NaCuVN2 (P-4m2)

This crystal was derived from RbCuVN2 (P-4m2; itself a randomly generated crystal) by replacing Rb by Na.

PBEsol: plane-wave DFT (VASP), gave the structure
PET-OMat-S: machine-learned potential, relaxed for itself
r2SCAN: meta-GGA DFT (VASP), at the PBEsol geometry

Computing times, on virtual CPUs of a shared Intel Xeon server
Method | k-points | One run
PBEsol (VASP) | 11×11×6 | 2.1 min on 1 CPU
r2SCAN (VASP) | 11×11×6 | 11 min on 1 CPU
PET-OMat-S | n/a | under 1 s on 1 CPU
One run is the wall time to compute the 5-atom cell from scratch, at fixed geometry with those k-points, plus any analysis of its bands, orbitals and charges, which differs between methods.

The density of states is a broadened average over interpolated bands, and can be 20% or more from the value at the Fermi level itself. Bulk NaCuVN2 was computed with parallel spins. At its relaxed geometry under PBEsol, the lower of two antiparallel starts ends within 15 meV per magnetic atom, so the true order is left open.

The crystal is tetragonal (P-4m2). Its primitive cell in fractional coordinates:
a, b, c = 3.458, 3.458, 5.53 Å; α, β, γ = 90°, 90°, 90°
N 0 0.5 0.6716
N 0.5 0 0.3284
V 0.5 0.5 0.5
Cu 0 0 0.5
Na 0 0 0

At 0 K, PET-OMat-S finds no imaginary vibration in a supercell of 40 atoms.

Formation energy (eV/atom): PBEsol gives −0.356, PET-OMat-S gives −0.292
Spin moment per atom (μB): PBEsol gives 0.15, r2SCAN gives 0.20
Volume per atom (Å³): PBEsol gives 13.23, PET-OMat-S gives 13.66
Bulk modulus (GPa): PET-OMat-S gives 78
Density of states at E_F (states/eV per atom): PBEsol gives 0.38, r2SCAN gives 0.23

It has no band gap in PBEsol, and the states at the Fermi level are mainly V d.